Relaxed structures from a DFT study of an O vacancy near the interface of amorphous HfO2 on amorphous In3GaZn2O8

They can include metastable forms and reference structures, such as a clean host or a free molecule. Learned potentials proposed many of the starting structures, and made any amorphous part.

A reaction's end (Ga10HHf40In30O159Zn20, charge +1), relaxed in HSE06:
260
Lattice="11 0 0 0 11 0 0 0 26.6804" pbc="T T T"
O 4.326 5.802 0.324
In 1.708 9.257 0.259
O 5.045 0.038 0.521
O 3.467 8.304 0.716
Ga 0.823 4.085 0.754
In 9.643 1.827 0.949
O 10.502 5.406 0.912
Zn 5.061 1.893 1.101
O 0.398 7.799 1.113
O 7.029 5.324 1.42
Zn 6.895 7.41 1.421
O 7.426 9.684 1.468
O 8.85 7.366 1.561
In 9.607 9.404 1.788
In 1.903 0.955 1.919
O 0.597 2.595 1.909
O 0.694 10.227 1.895
O 1.934 5.076 1.964
In 4.845 9.533 1.952
In 3.655 6.544 2.11
Zn 7.215 0.427 2.295
In 8.892 5.284 2.348
O 3.559 2.165 2.434
Zn 5.921 4.142 2.41
Ga 0.725 6.47 2.396
O 9.239 0.419 2.468
O 6.449 2.3 2.491
O 9.184 3.228 2.777
O 5.374 7.642 2.76
O 3.106 10.425 2.921
Zn 3.016 3.834 3.261
O 2.107 7.372 3.262
O 4.606 5.046 3.435
O 5.755 10.725 3.539
O 10.488 5.982 3.655
In 1.523 9.265 3.683
Zn 4.193 0.86 3.848
Zn 7.762 2.468 3.942
O 10.248 9.105 3.887
In 0 3.364 4.014
O 7.895 5.627 4.249
O 0.653 1.295 4.324
In 9.938 0.128 4.509
In 5.765 6.569 4.658
In 9.225 7.394 4.673
O 1.848 3.999 4.756
O 7.999 0.69 4.892
O 7.266 8.092 4.869
In 6.616 9.935 5.287
O 3.463 1.325 5.523
O 7.062 3.103 5.669
O 9.798 3.668 5.668
O 3.825 6.894 5.656
O 1.843 9.31 5.737
Ga 8.097 4.662 5.863
In 2.611 5.244 6.221
In 1.514 1.087 6.263
O 4.742 9.711 6.316
O 6.321 5.51 6.366
O 10.622 0.009 6.533
Ga 3.355 8.463 6.487
O 9.883 7.895 6.566
Ga 4.267 0.408 6.907
In 7.648 1.428 6.877
Zn 5.524 3.577 6.875
Zn 0.297 9.149 6.944
O 7.467 10.366 7.149
O 5.6 1.54 7.432
O 3.852 4.233 7.491
O 8.801 5.301 7.479
O 1.028 5.467 7.493
In 10.569 3.934 7.684
O 2.76 0.261 7.928
O 0.837 2.2 7.937
Ga 9.138 7.034 7.966
O 9.048 2.256 8.094
Zn 6.408 6.02 8.181
O 2.867 8.069 8.221
In 10.267 0.519 8.59
O 6.368 4.022 8.84
O 7.528 7.567 8.794
O 0.502 9.719 8.839
Zn 1.517 6.665 8.961
In 7.098 9.736 9.052
Zn 2.178 1.855 9.32
O 10.401 6.963 9.315
Zn 5.497 1.293 9.441
In 4.34 4.412 9.531
In 2.593 9.718 9.497
O 5.094 10.319 9.646
O 9.08 9.922 9.709
O 7.349 1.059 9.848
In 8.027 3.215 9.795
O 10.036 4.159 9.801
O 5.317 6.385 9.848
O 4.026 2.401 9.884
O 2.708 5.588 10.227
Ga 10.546 8.729 10.217
O 10.426 1.115 10.545
O 1.412 7.941 10.629
O 2.388 0.382 10.738
Ga 9.801 5.827 10.785
In 7.049 6.945 10.983
In 3.811 7.12 11.121
O 1.667 2.917 11.177
O 8.028 5.159 11.189
O 6.599 9.038 11.333
O 9.128 7.591 11.361
In 8.612 0.429 11.486
In 10.623 2.964 11.569
O 3.57 9.08 11.593
Ga 5.046 10.191 11.577
Zn 0.813 0.347 11.834
O 8.532 2.612 11.818
H 7.329 9.439 11.844
In 3.53 1.946 11.914
O 10.964 9.591 12.008
O 4.058 4.06 12.108
In 2.037 4.755 12.083
O 5.399 0.925 12.25
O 10.896 5.178 12.163
O 5.483 6.732 12.559
In 1.447 8.268 12.723
Zn 8.034 4.12 12.934
O 2.675 6.55 13.131
In 9.294 8.779 13.096
O 10.864 1.466 13.154
Ga 4.991 5.086 13.274
O 2.632 1.002 13.563
O 5.222 9.922 13.687
O 6.36 4.007 13.817
O 10.796 7.449 13.818
O 1.258 3.911 13.953
Zn 5.911 8.089 13.981
O 7.792 7.859 14.12
Hf 6.177 0.608 14.264
O 9.19 4.585 14.41
Hf 10.983 5.543 14.366
Zn 3.344 10.361 14.353
O 2.265 8.744 14.625
Zn 9.826 0.729 14.727
Hf 1.209 2.021 14.69
O 4.336 5.321 15.011
O 8.013 0.475 15.112
O 5.039 1.978 15.141
Hf 3.139 7.013 15.36
O 0.506 10.935 15.386
O 10.434 2.432 15.649
Zn 8.291 6.752 15.566
O 4.904 8.012 15.652
Hf 5.777 3.944 15.807
O 1.491 5.909 15.811
O 9.998 5.957 16.229
O 5.882 10.862 16.215
O 2.433 2.36 16.271
O 7.449 2.777 16.311
O 3.123 10.705 16.298
Hf 9.23 3.86 16.421
O 6.948 5.467 16.369
Hf 1.363 9.734 16.703
Hf 4.282 1.22 16.933
O 7.613 7.954 17.06
Hf 7.739 0.909 17.226
O 2.473 7.85 17.245
Hf 5.789 8.965 17.205
O 4.637 3.418 17.372
O 10.78 8.304 17.368
O 0.109 4.126 17.579
Hf 0.622 6.422 17.629
O 9.429 10.711 17.574
Hf 1.983 3.341 17.926
O 9.189 2.092 18.202
O 8.604 4.67 18.186
O 5.959 1.316 18.337
Hf 7.076 6.056 18.346
Hf 9.022 8.838 18.321
O 5.292 7.44 18.425
O 4.481 9.957 18.515
O 7.204 10.055 18.498
O 1.258 10.704 18.463
O 3.337 1.922 18.713
O 2.151 5.214 18.7
O 0.859 2.16 19.116
Hf 10.442 0.598 19.197
O 5.959 4.858 19.32
Hf 10.014 3.701 19.423
Hf 3.613 8.191 19.423
Hf 5.234 3.042 19.471
O 10.666 5.906 19.484
O 8.341 7.224 19.485
O 1.498 7.764 19.749
O 9.996 9.549 19.954
Hf 5.885 10.745 20.031
Hf 2.464 0.715 20.119
O 6.804 2.489 20.538
Hf 1.508 5.818 20.63
O 4.497 1.065 20.736
O 9.796 1.972 20.671
O 8.678 4.536 20.703
O 3.612 6.591 20.65
O 2.691 9.758 20.747
O 5.04 9.068 20.895
O 0.597 0.226 20.986
O 0.449 4.026 21.019
Hf 9.287 6.365 21.134
O 4.27 3.723 21.153
Hf 0.682 9.112 21.186
O 7.307 10.655 21.378
O 2.269 1.958 21.731
O 0.09 7.013 21.862
Hf 7.484 3.53 22.021
Hf 0.274 2.177 22.076
O 8.036 7.627 22.096
Hf 4.372 5.525 22.238
O 6.389 5.239 22.393
O 2.236 5.664 22.525
Hf 3.882 9.172 22.607
Hf 4.141 2.181 22.661
Hf 8.193 9.543 22.666
O 1.943 8.594 22.812
O 10.209 9.424 22.779
O 4.193 0.066 23.122
O 8.84 5.362 23.06
O 6.185 2.389 23.265
O 8.906 2.628 23.266
O 4.773 7.403 23.264
O 4.024 4.079 23.64
O 0.578 0.705 23.707
O 0.418 3.278 23.81
Hf 7.259 6.604 23.802
Hf 1.342 6.895 23.823
O 8.612 10.926 24.241
O 7.27 8.66 24.263
O 3.203 1.852 24.563
Hf 9.713 4.237 24.552
Hf 7.536 1.714 24.667
Hf 10.508 10.268 24.68
O 3.737 9.23 24.844
O 6.134 0.213 24.935
O 10.927 5.936 24.897
O 5.751 5.837 25.001
O 2.803 6.335 25.038
Hf 1.162 1.926 25.247
O 0.585 8.529 25.233
Hf 4.125 0.144 25.265
O 8.021 3.529 25.459
O 8.419 6.256 25.469
Hf 3.836 4.364 25.61
Hf 4.484 7.421 25.594
Hf 7.293 9.915 26.077
O 10.85 0.586 26.181
O 10.582 3.138 26.202
O 9.294 9.167 26.208
O 2.148 3.534 26.273
Zn 6.754 4.706 26.297
O 5.252 3.222 26.418
Hf 10.022 7.13 26.359
O 2.376 0.312 26.502
O 7.955 0.983 26.618
O 6.038 8.328 26.558
